Relaxed surfaces of Hg2CdTe2Se (Cmc21)

Miller indices refer to the conventional cell with roughly a = 13.8 Å, b = 7.9 Å, c = 7.5 Å. A slab's termination, or an adsorbate's site, needn't be the most stable one. Unless it was free, the lattice is the bulk crystal's, which may come from another functional.

A (100) slab with Hg4Te4 beyond the crystal's formula (2 Cd, 8 Hg, 2 Se and 8 Te atoms), relaxed in r2SCAN+rVV10:
20
Lattice="7.412 0 0 0 7.8 0 0 0 23.5279" pbc="T T F"
Te 6.526 1.496 6.982
Te 2.82 6.304 6.982
Hg 3.95 0.888 7.75
Hg 0.244 6.912 7.75
Hg 7.325 2.446 9.477
Hg 3.619 5.354 9.477
Te 2.753 2.602 9.573
Te 6.459 5.198 9.573
Cd 3.792 1.157 11.764
Se 6.462 1.289 11.764
Se 2.756 6.511 11.764
Cd 0.086 6.643 11.764
Te 2.753 2.602 13.954
Te 6.459 5.198 13.954
Hg 7.325 2.446 14.051
Hg 3.619 5.354 14.051
Hg 3.95 0.888 15.778
Hg 0.244 6.912 15.778
Te 6.526 1.496 16.546
Te 2.82 6.304 16.546

A (100) slab with Hg4Te4 beyond the crystal's formula (8 Cd, 20 Hg, 8 Se and 20 Te atoms), relaxed in r2SCAN+rVV10:
56
Lattice="7.412 0 0 0 15.6001 0 0 0 30.2947" pbc="T T F"
Te 6.597 1.493 7.082
Te 2.896 14.095 7.114
Hg 4.046 0.865 7.869
Hg 0.338 14.732 7.866
Te 6.605 5.478 9.25
Te 2.902 10.143 9.254
Hg 7.131 2.758 9.536
Te 2.693 2.602 9.599
Hg 3.426 12.862 9.59
Te 6.403 12.983 9.591
Hg 4.095 4.932 10.13
Hg 0.393 10.653 10.163
Cd 3.851 9.041 11.64
Se 6.471 1.297 11.704
Cd 0.128 6.558 11.656
Cd 0.11 14.455 11.742
Cd 3.809 1.145 11.766
Se 2.801 6.57 11.775
Se 6.515 9.038 11.826
Se 2.769 14.298 11.761
Hg 7.353 2.551 13.91
Te 6.472 5.229 13.92
Te 2.764 10.374 13.901
Te 2.771 2.551 13.993
Hg 3.629 5.245 13.958
Hg 7.336 10.349 14.041
Te 6.473 13.045 13.967
Hg 3.64 13.054 14.003
Te 6.477 1.349 16.302
Hg 7.346 6.446 16.292
Te 2.767 6.455 16.327
Hg 3.63 9.151 16.254
Hg 7.335 14.255 16.336
Hg 3.647 1.349 16.385
Te 6.47 9.126 16.393
Te 2.766 14.271 16.375
Cd 0.103 2.755 18.529
Se 6.475 5.202 18.534
Se 2.809 10.462 18.469
Se 6.507 12.93 18.52
Se 2.765 2.603 18.591
Cd 3.816 5.045 18.553
Cd 3.834 12.942 18.639
Cd 0.145 10.459 18.655
Hg 4.099 8.847 20.132
Hg 0.389 14.568 20.165
Te 6.399 1.299 20.696
Te 2.697 6.517 20.704
Hg 7.132 6.638 20.704
Hg 3.425 1.142 20.759
Te 6.608 9.357 21.041
Te 2.899 14.022 21.044
Hg 0.34 3.035 22.425
Hg 4.044 4.768 22.428
Te 2.891 2.407 23.213
Te 6.602 5.405 23.181

A (100) slab with Hg10Te8 beyond the crystal's formula (4 Cd, 18 Hg, 4 Se and 16 Te atoms), relaxed in r2SCAN+rVV10:
42
Lattice="7.8 0 0 0 14.8241 0 0 0 32.2996" pbc="T T F"
Hg 2.724 4.982 10.188
Te 1.44 0.823 11.352
Te 6.219 4.528 11.356
Te 1.448 8.255 11.371
Te 6.231 11.953 11.375
Hg 0.87 3.436 12.037
Hg 6.869 7.097 12.106
Hg 6.856 14.53 12.135
Hg 0.81 10.826 12.154
Hg 5.239 3.762 13.85
Hg 2.395 0.045 13.853
Hg 2.394 7.407 13.862
Te 5.146 8.285 13.944
Hg 5.276 11.129 13.864
Te 5.141 0.908 13.958
Te 2.485 4.575 14.016
Te 2.537 12.019 13.965
Se 1.209 0.848 16.15
Cd 0.995 3.492 16.15
Se 6.396 4.603 16.15
Cd 6.589 7.27 16.15
Se 1.238 8.296 16.15
Cd 1.098 10.962 16.15
Se 6.441 11.984 16.15
Cd 6.553 14.649 16.15
Te 5.141 0.908 18.342
Te 2.485 4.575 18.284
Te 2.537 12.019 18.335
Hg 2.395 0.045 18.447
Hg 5.239 3.762 18.45
Hg 2.394 7.407 18.437
Te 5.146 8.285 18.356
Hg 5.276 11.129 18.436
Hg 0.81 10.826 20.146
Hg 6.869 7.097 20.193
Hg 6.856 14.53 20.164
Hg 0.87 3.436 20.262
Te 1.44 0.823 20.948
Te 6.219 4.528 20.944
Te 1.448 8.255 20.928
Te 6.231 11.953 20.924
Hg 2.724 4.982 22.111

A (100) slab with Hg6Te4 beyond the crystal's formula (2 Cd, 10 Hg, 2 Se and 8 Te atoms), relaxed in r2SCAN+rVV10:
22
Lattice="7.412 0 0 0 7.8 0 0 0 32.2996" pbc="T T F"
Hg 2.487 2.663 10.19
Te 6.635 1.392 11.35
Te 2.936 6.165 11.356
Hg 4.022 0.81 12.058
Hg 0.36 6.808 12.11
Hg 0.049 2.345 13.845
Hg 3.725 5.174 13.839
Te 6.581 5.089 13.944
Te 2.887 2.432 14.024
Cd 3.984 0.935 16.15
Se 6.626 1.166 16.15
Se 2.891 6.328 16.15
Cd 0.228 6.509 16.15
Te 2.887 2.432 18.275
Te 6.581 5.089 18.355
Hg 0.049 2.345 18.455
Hg 3.725 5.174 18.461
Hg 4.022 0.81 20.242
Hg 0.36 6.808 20.19
Te 6.635 1.392 20.95
Te 2.936 6.165 20.943
Hg 2.487 2.663 22.11

A (100) slab with Hg14Te8 beyond the crystal's formula (4 Cd, 22 Hg, 4 Se and 16 Te atoms), relaxed in r2SCAN+rVV10:
46
Lattice="7.8 0 0 0 14.8241 0 0 0 32.2996" pbc="T T F"
Hg 7.472 13.972 8.428
Hg 0.068 2.364 8.533
Hg 5.296 1.146 10.042
Te 1.707 0.762 11.35
Te 6.481 4.487 11.372
Te 1.696 8.19 11.368
Te 6.501 11.903 11.351
Hg 1.074 3.343 12.101
Hg 1.084 10.772 12.124
Hg 7.049 14.522 12.072
Hg 7.119 7.062 12.15
Hg 5.578 11.092 13.848
Hg 5.539 3.66 13.866
Te 2.781 4.532 13.946
Hg 2.638 7.375 13.863
Hg 2.652 14.784 13.852
Te 5.407 0.826 14.011
Te 5.39 8.249 13.963
Te 2.809 11.946 13.953
Se 1.516 0.836 16.15
Cd 1.346 3.503 16.15
Se 6.698 4.537 16.15
Cd 6.833 7.203 16.15
Se 1.485 8.235 16.15
Cd 1.378 10.905 16.15
Se 6.724 11.927 16.15
Cd 6.902 14.58 16.15
Te 5.407 0.826 18.288
Te 5.39 8.249 18.337
Te 2.809 11.946 18.347
Hg 5.539 3.66 18.434
Te 2.781 4.532 18.353
Hg 2.638 7.375 18.437
Hg 2.652 14.784 18.447
Hg 5.578 11.092 18.452
Hg 7.119 7.062 20.15
Hg 1.074 3.343 20.199
Hg 1.084 10.772 20.175
Hg 7.049 14.522 20.227
Te 6.481 4.487 20.928
Te 1.696 8.19 20.932
Te 6.501 11.903 20.948
Te 1.707 0.762 20.95
Hg 5.296 1.146 22.257
Hg 0.068 2.364 23.767
Hg 7.472 13.972 23.872

A (100) slab with O added as an adsorbate (4 Cd, 8 Hg, 1 O, 4 Se and 8 Te atoms), relaxed in RPBE with the first 16 atoms held:
25
Lattice="7.6522 0 0 0 8.0758 0 0 0 25.9351" pbc="T T F"
Te 6.737 1.474 5.737
Te 2.911 6.602 5.737
Hg 4.08 0.959 6.535
Hg 0.254 7.117 6.535
Cd 0.101 2.803 8.089
Cd 3.927 5.273 8.089
Se 2.873 2.727 8.239
Se 6.699 5.348 8.239
Te 6.698 1.375 10.45
Te 2.872 6.701 10.45
Hg 3.771 1.412 10.561
Hg 7.597 6.664 10.561
Hg 7.597 2.626 12.874
Hg 3.771 5.45 12.874
Te 2.872 2.663 12.985
Te 6.698 5.413 12.985
Se 6.613 1.323 15.122
Se 2.891 6.731 15.175
Cd 0.142 6.938 15.234
Cd 3.863 1.229 15.363
Hg 3.892 4.964 16.968
Hg 0.054 2.886 17.066
O 7.446 6.537 17.366
Te 2.776 2.453 17.724
Te 6.434 5.159 18.24

A (100) slab with O added as an adsorbate (4 Cd, 8 Hg, 1 O, 4 Se and 8 Te atoms), relaxed in RPBE with the first 16 atoms held:
25
Lattice="7.6522 0 0 0 8.0758 0 0 0 25.9351" pbc="T T F"
Te 6.737 1.474 5.737
Te 2.911 6.602 5.737
Hg 4.08 0.959 6.535
Hg 0.254 7.117 6.535
Cd 0.101 2.803 8.089
Cd 3.927 5.273 8.089
Se 2.873 2.727 8.239
Se 6.699 5.348 8.239
Te 6.698 1.375 10.45
Te 2.872 6.701 10.45
Hg 3.771 1.412 10.561
Hg 7.597 6.664 10.561
Hg 7.597 2.626 12.874
Hg 3.771 5.45 12.874
Te 2.872 2.663 12.985
Te 6.698 5.413 12.985
Se 6.824 1.698 15.339
Cd 4.085 1.717 15.408
Se 3.092 6.365 15.389
Cd 6.683 7.065 15.394
O 4.419 7.588 15.471
Hg 0.448 3.338 17.242
Hg 4.209 4.681 17.244
Te 6.759 5.679 17.917
Te 2.925 2.317 17.989

A (100) slab (4 Cd, 8 Hg, 4 Se and 8 Te atoms), relaxed in RPBE with the first 16 atoms held:
24
Lattice="7.6522 0 0 0 8.0758 0 0 0 25.9351" pbc="T T F"
Te 6.737 1.474 5.737
Te 2.911 6.602 5.737
Hg 4.08 0.959 6.535
Hg 0.254 7.117 6.535
Cd 0.101 2.803 8.089
Cd 3.927 5.273 8.089
Se 2.873 2.727 8.239
Se 6.699 5.348 8.239
Te 6.698 1.375 10.45
Te 2.872 6.701 10.45
Hg 3.771 1.412 10.561
Hg 7.597 6.664 10.561
Hg 7.597 2.626 12.874
Hg 3.771 5.45 12.874
Te 2.872 2.663 12.985
Te 6.698 5.413 12.985
Se 6.7 1.308 15.196
Se 2.872 6.776 15.191
Cd 0.098 6.84 15.349
Cd 3.929 1.244 15.352
Hg 0.258 3.074 16.896
Hg 4.08 5.016 16.888
Te 2.917 2.578 17.698
Te 6.739 5.506 17.699

A (100) slab with CO added as an adsorbate (1 C, 4 Cd, 8 Hg, 1 O, 4 Se and 8 Te atoms), relaxed in RPBE with the first 16 atoms held:
26
Lattice="7.6522 0 0 0 8.0758 0 0 0 25.9351" pbc="T T F"
Te 6.737 1.474 5.737
Te 2.911 6.602 5.737
Hg 4.08 0.959 6.535
Hg 0.254 7.117 6.535
Cd 0.101 2.803 8.089
Cd 3.927 5.273 8.089
Se 2.873 2.727 8.239
Se 6.699 5.348 8.239
Te 6.698 1.375 10.45
Te 2.872 6.701 10.45
Hg 3.771 1.412 10.561
Hg 7.597 6.664 10.561
Hg 7.597 2.626 12.874
Hg 3.771 5.45 12.874
Te 2.872 2.663 12.985
Te 6.698 5.413 12.985
Se 6.7 1.307 15.192
Se 2.875 6.769 15.196
Cd 3.93 1.238 15.346
Cd 0.103 6.84 15.346
Hg 0.247 3.067 16.904
Hg 4.082 5.003 16.898
Te 2.911 2.57 17.697
Te 6.74 5.508 17.696
C 6.553 1.222 20.486
O 6.216 0.935 21.537

A (313) slab (10 Cd, 20 Hg, 10 Se and 20 Te atoms), relaxed in r2SCAN+rVV10 with the first 12 atoms held:
60
Lattice="13.516 0 0 6.7402 13.8632 0 0 0 23.4171" pbc="T T F"
Hg 4.478 2.346 11.424
Hg 13.426 2.438 11.366
Cd 9.123 2.581 11.509
Te 11.257 7.179 11.714
Te 6.696 7.261 11.663
Se 15.789 7.253 11.682
Hg 13.582 8.777 11.741
Hg 9.014 8.869 11.683
Cd 4.369 8.845 11.931
Te 15.739 13.662 11.998
Te 6.784 13.58 12.05
Se 11.207 13.601 12.051
Te 20.139 13.841 7.021
Se 9.04 0.037 7.178
Te 11.258 13.598 7.2
Te 9.11 6.136 7.534
Te 13.675 6.014 7.589
Se 4.53 6.11 7.732
Hg 2.259 1.126 7.937
Hg 6.767 1.062 8.074
Cd 11.151 1.246 8.121
Hg 13.509 8.537 8.282
Hg 4.501 8.473 8.389
Cd 9.136 8.611 8.433
Hg 6.834 5.84 9.23
Hg 11.392 5.741 9.304
Cd 15.942 5.869 9.411
Hg 15.84 12.613 9.438
Hg 6.765 12.63 9.483
Se 8.906 10.76 9.64
Te 18.013 10.731 9.718
Te 13.504 10.787 9.65
Cd 11.076 12.321 9.723
Te 2.239 3.066 9.892
Te 6.801 3.057 9.966
Se 11.229 3.068 9.951
Hg 13.211 12.752 13.643
Cd 9.032 12.946 13.61
Se 8.978 4.021 13.733
Te 13.442 4.047 13.698
Te 4.419 4.067 13.669
Hg 17.738 12.605 13.699
Se 5.317 10.254 13.931
Te 9.998 10.35 13.878
Te 14.431 10.303 13.98
Hg 6.784 5.565 14.075
Hg 15.681 5.766 14.108
Cd 11.109 5.554 14.18
Hg 13.442 1.695 15.186
Cd 4.261 1.786 15.211
Hg 8.85 1.799 15.175
Hg 8.738 8.535 15.417
Hg 13.007 8.488 15.393
Cd 4.363 8.468 15.539
Se 2.134 0.474 15.838
Te 11.123 0.429 15.969
Te 6.568 0.482 15.983
Se 11.092 7.096 16.245
Te 6.721 7.052 16.406
Te 15.627 7.194 16.416

A (023) slab (10 Cd, 20 Hg, 10 Se and 20 Te atoms), relaxed in r2SCAN+rVV10 with the first 24 atoms held:
60
Lattice="13.5337 0 0 -6.7669 13.8503 0 0 0 24.8156" pbc="T T F"
Hg -2.193 5.444 11.364
Hg 2.193 5.444 11.364
Cd 6.767 5.505 11.637
Se 0 0.711 11.73
Te 4.567 0.665 11.686
Te 8.967 0.665 11.686
Cd 0 12.744 11.836
Hg -4.574 13.016 11.774
Hg 4.574 13.016 11.774
Se 6.767 8.118 12.036
Te -2.2 8.178 12.059
Te 2.2 8.178 12.059
Hg 4.574 8.738 13.451
Hg 8.96 8.738 13.451
Cd 0 8.799 13.724
Te 2.2 3.959 13.773
Se 6.767 4.005 13.817
Te 11.334 3.959 13.773
Cd 0 2.188 13.923
Hg 4.574 2.461 13.862
Hg 8.96 2.461 13.862
Se 0 11.413 14.123
Te -4.567 11.473 14.146
Te 4.567 11.473 14.146
Te -2.259 7.95 7.233
Te 2.247 8.026 7.299
Se 6.785 8.112 7.518
Te 11.453 1.439 7.588
Te 2.204 1.91 7.632
Se 6.796 1.665 7.691
Cd 0.016 6.682 8.234
Hg 4.603 6.87 8.177
Hg 8.923 6.85 8.29
Hg -4.679 13.246 8.351
Cd 0.109 13.211 8.52
Hg 9.226 1.945 8.971
Hg 4.58 2.034 9.153
Cd -0.163 2.148 9.378
Te 4.593 11.547 9.375
Hg -2.027 9.485 9.501
Hg 2.696 9.582 9.609
Cd 6.483 9.536 9.728
Te -4.515 11.004 9.747
Se 0.153 11.068 9.764
Te 8.976 4.733 10.042
Se -0.001 4.792 10.008
Te 4.566 4.806 10.018
Hg 2.166 12.605 14.995
Hg -2.258 12.724 15.089
Cd 6.773 12.74 15.196
Cd 6.762 6.111 15.304
Hg 2.23 6.232 15.354
Hg -2.165 6.254 15.363
Se 0.028 7.485 16.007
Te 9.024 7.532 16.03
Te 4.536 7.558 16.059
Te 5.005 1.174 16.315
Se 0.231 1.136 16.375
Te 8.556 1.089 16.401
Hg 11.233 1.185 16.502

A (023) slab (10 Cd, 20 Hg, 10 Se and 20 Te atoms), relaxed in r2SCAN+rVV10 with the first 16 atoms held:
60
Lattice="13.5337 0 0 -6.7669 13.8503 0 0 0 23.423" pbc="T T F"
Te 4.567 4.883 9.972
Te 8.967 4.883 9.972
Hg -2.193 5.444 11.364
Hg 2.193 5.444 11.364
Cd 6.767 5.505 11.637
Se 0 0.711 11.73
Te 4.567 0.665 11.686
Te 8.967 0.665 11.686
Cd 0 12.744 11.836
Hg -4.574 13.016 11.774
Hg 4.574 13.016 11.774
Se 6.767 8.118 12.036
Te -2.2 8.178 12.059
Te 2.2 8.178 12.059
Hg 4.574 8.738 13.451
Hg 8.96 8.738 13.451
Te -2.238 7.968 7.059
Te 2.238 7.968 7.059
Se 6.767 8.093 7.298
Se 6.767 1.703 7.646
Te 2.204 1.907 7.641
Te 11.33 1.907 7.641
Cd 0 6.612 8.025
Hg 4.602 6.844 8.054
Hg 8.932 6.844 8.054
Hg -4.632 13.228 8.334
Hg 4.632 13.228 8.334
Cd 0 13.259 8.529
Hg 4.586 2.079 9.245
Hg 8.948 2.079 9.245
Cd 0 2.206 9.508
Hg -2.085 9.259 9.489
Hg 2.085 9.259 9.489
Cd 6.767 9.288 9.634
Te -4.472 10.979 9.708
Te 4.472 10.979 9.708
Se 0 11.075 9.705
Se 0 4.861 9.914
Te 2.216 3.812 13.635
Te 11.318 3.812 13.635
Se 6.767 3.874 13.681
Cd 0 8.78 13.797
Se 0 11.416 14.12
Cd 0 2.09 14.157
Te -4.501 11.476 14.151
Te 4.501 11.476 14.151
Hg 4.563 2.379 14.321
Hg 8.97 2.379 14.321
Cd 6.767 5.964 15.209
Hg -2.183 6.063 15.24
Hg 2.183 6.063 15.24
Hg -2.129 12.681 15.175
Hg 2.129 12.681 15.175
Cd 6.767 12.725 15.263
Te 4.506 7.394 15.943
Te 9.028 7.394 15.943
Se 0 7.326 15.954
Se 0 1.043 16.442
Te 4.596 1.035 16.644
Te 8.937 1.035 16.644

A (113) slab (10 Cd, 20 Hg, 10 Se and 20 Te atoms), relaxed in r2SCAN+rVV10 with the first 23 atoms held:
60
Lattice="7.8103 0 0 3.8744 21.5864 0 0 0 25.657" pbc="T T F"
Cd 5.263 9.915 10.848
Se 9.108 17.089 11.041
Cd 10.317 19.424 11.317
Se 2.577 5.174 11.451
Hg 9.127 7.542 11.506
Te 5.223 14.892 11.831
Hg 6.568 17.372 11.858
Te 6.565 3.079 12.204
Hg 5.117 5.485 12.258
Te 9.035 12.829 12.585
Hg 10.368 15.315 12.61
Te 2.567 1.015 12.958
Cd 1.368 3.568 13.168
Se 5.213 10.742 13.361
Cd 6.422 13.077 13.638
Hg 5.232 1.194 13.826
Se 10.367 20.413 13.771
Te 9.139 8.545 14.151
Hg 2.673 11.025 14.178
Te 6.545 18.318 14.524
Hg 5.096 20.724 14.578
Te 5.14 6.481 14.906
Hg 6.473 8.968 14.93
Te 1.423 5.786 6.905
Te 6.464 15.51 7.305
Te 5.15 3.6 7.778
Te 2.56 13.625 8.023
Hg 6.847 5.615 8.328
Hg 2.203 7.868 8.274
Se 1.344 1.859 8.598
Hg 5.551 17.559 8.657
Cd 8.762 15.676 8.877
Cd 2.654 4.097 8.981
Se 6.366 11.401 9.003
Hg 5.075 13.682 9.217
Te 9.234 21.037 9.315
Hg 6.68 1.93 9.519
Hg 8.691 12.242 9.734
Hg 2.995 0.56 10.058
Te 2.533 9.725 10.117
Te 5.221 19.444 10.463
Te 6.465 7.322 10.577
Te 10.284 16.538 15.216
Hg 5.176 16.116 15.525
Se 1.403 4.598 15.644
Cd 8.96 19.241 15.726
Hg 6.604 4.32 15.874
Se 6.618 14.048 16.133
Cd 2.673 7.025 16.171
Hg 9.655 14.147 16.203
Te 5.162 2.151 16.59
Hg 2.098 2.334 16.57
Te 2.434 11.694 17.004
Cd 5.21 12.064 16.962
Te 5.473 21.436 17.36
Cd 10.537 21.528 17.568
Te 5.9 9.517 17.718
Hg 8.416 8.887 18.178
Se 9.074 19.592 18.194
Se 2.701 7.73 18.612

A (312) slab (16 Cd, 32 Hg, 16 Se and 32 Te atoms), relaxed in r2SCAN+rVV10 with the first 40 atoms held:
96
Lattice="10.7675 0 0 0.0298 27.0319 0 0 0 25.2453" pbc="T T F"
Te 1.62 11.279 11.011
Te 1.635 24.795 11.011
Se 1.561 2.295 11.074
Te 1.545 6.718 11.077
Se 1.575 15.811 11.074
Te 1.56 20.234 11.077
Hg 7.617 4.494 11.63
Hg 7.631 18.01 11.63
Hg 7.548 13.442 11.705
Hg 7.563 26.958 11.705
Te 6.038 6.813 11.923
Cd 7.647 9.138 11.879
Se 6.039 11.236 11.943
Te 6.052 20.329 11.923
Cd 7.661 22.654 11.879
Se 6.054 24.752 11.943
Te 5.963 2.252 11.989
Te 5.977 15.768 11.989
Hg 1.241 0.088 12.566
Hg 1.173 9.036 12.641
Hg 1.256 13.604 12.566
Hg 1.187 22.552 12.641
Cd 1.414 4.391 12.679
Cd 1.429 17.907 12.679
Te 9.547 4.518 13.699
Te 9.562 18.034 13.699
Se 9.503 9.05 13.762
Te 9.487 13.473 13.765
Se 9.518 22.566 13.762
Te 9.502 26.989 13.765
Hg 4.791 11.249 14.318
Hg 4.806 24.765 14.318
Hg 4.708 6.681 14.393
Hg 4.723 20.197 14.393
Te 3.198 0.052 14.611
Cd 4.806 2.378 14.567
Se 3.199 4.476 14.631
Te 3.212 13.568 14.611
Cd 4.821 15.894 14.567
Se 3.213 17.991 14.631
Te 3.915 4.516 7.968
Te 4.248 13.424 8.027
Se 4.553 22.653 8.156
Te 4.026 18.017 8.26
Te 3.998 26.998 8.321
Se 4.152 9.064 8.403
Hg 6.569 0.07 8.46
Hg 6.588 9.062 8.591
Cd 6.623 17.852 8.582
Se 8.444 4.373 9.044
Te 8.359 13.676 8.961
Te 8.182 22.482 9.008
Se 9.039 18.006 9.217
Te 9.141 27.008 9.21
Te 9.108 9 9.343
Hg 4.348 20.539 9.498
Hg 4.354 6.592 9.593
Hg 10.123 11.783 9.643
Hg 4.26 2.523 9.719
Hg 4.199 15.487 9.725
Hg 10.145 24.176 9.695
Hg 10.047 6.161 9.798
Cd 4.338 11.374 9.805
Cd 4.369 24.555 9.818
Cd 10.086 2.577 9.881
Cd 10.082 15.62 9.883
Hg 9.969 20.631 9.86
Te 3.114 9.005 14.631
Te 3.173 22.521 14.655
Hg 9.144 6.852 15.321
Hg 9.138 20.306 15.342
Hg 9.113 2.254 15.393
Cd 9.156 11.134 15.379
Hg 9.122 15.832 15.398
Cd 9.173 24.691 15.381
Se 6.599 2.044 16.478
Hg 1.353 4.485 16.535
Te 6.547 7.121 16.527
Te 6.561 10.985 16.548
Se 6.619 16.072 16.504
Hg 1.372 18.004 16.519
Te 6.566 19.857 16.545
Te 6.597 25.105 16.525
Cd 6.683 4.499 16.613
Cd 1.188 9.097 16.607
Hg 1.243 13.412 16.571
Hg 6.612 13.607 16.605
Cd 1.232 22.609 16.623
Hg 1.259 26.915 16.559
Hg 6.567 22.482 16.689
Se 0.078 11.261 17.429
Se 0.101 24.761 17.429
Te 0.156 2.227 17.574
Te 0.13 6.737 17.558
Te 0.166 15.747 17.575
Te 0.152 20.266 17.554

A (112) slab (8 Cd, 16 Hg, 8 Se and 16 Te atoms), relaxed in r2SCAN+rVV10 with the first 16 atoms held:
48
Lattice="7.8103 0 0 -0.0205 15.4149 0 0 0 26.6718" pbc="T T F"
Hg 5.117 5.714 11.571
Cd 6.422 13.427 11.793
Te 6.565 3.327 11.88
Se 5.213 11.077 11.871
Hg 2.673 11.48 12.636
Cd 1.368 3.956 12.76
Te 2.567 1.401 12.937
Te 1.328 9.024 12.983
Hg 6.473 9.559 13.689
Hg 5.232 1.708 13.768
Te 5.14 7.098 14.039
Se 6.472 14.774 14.07
Hg 1.201 15.203 14.821
Cd 2.527 7.502 15.042
Se 1.318 5.152 15.12
Te 2.65 12.817 15.13
Te 5.103 3.317 7.201
Se 6.497 11.037 7.429
Se 1.246 1.479 8.248
Hg 5.878 5.599 8.249
Te 2.734 9.054 8.227
Hg 5.76 13.18 8.396
Hg 0.982 11.088 8.786
Cd 2.839 3.428 8.856
Hg 6.771 2.193 9.339
Cd 5.105 9.9 9.481
Te 6.649 7.5 9.889
Te 5.107 15.207 9.917
Hg 2.159 0.36 10.418
Hg 1.828 7.859 10.539
Se 2.601 5.221 10.727
Te 1.238 13.034 10.741
Hg 6.632 5.484 16.003
Cd 5.295 13.327 16.005
Te 4.911 3.234 16.077
Te 6.473 10.765 16.2
Se 2.554 9.161 17.087
Cd 6.37 1.301 17.326
Hg 1.062 11.749 17.271
Te 1.317 0.98 17.37
Hg 2.071 3.601 17.524
Hg 5.008 8.565 17.578
Cd 1.463 7.192 18.411
Se 5.688 14.424 18.371
Te 6.572 6.643 18.582
Hg 3.351 13.857 19.012
Te 2.962 5.2 19.458
Te 1.223 12.582 19.821
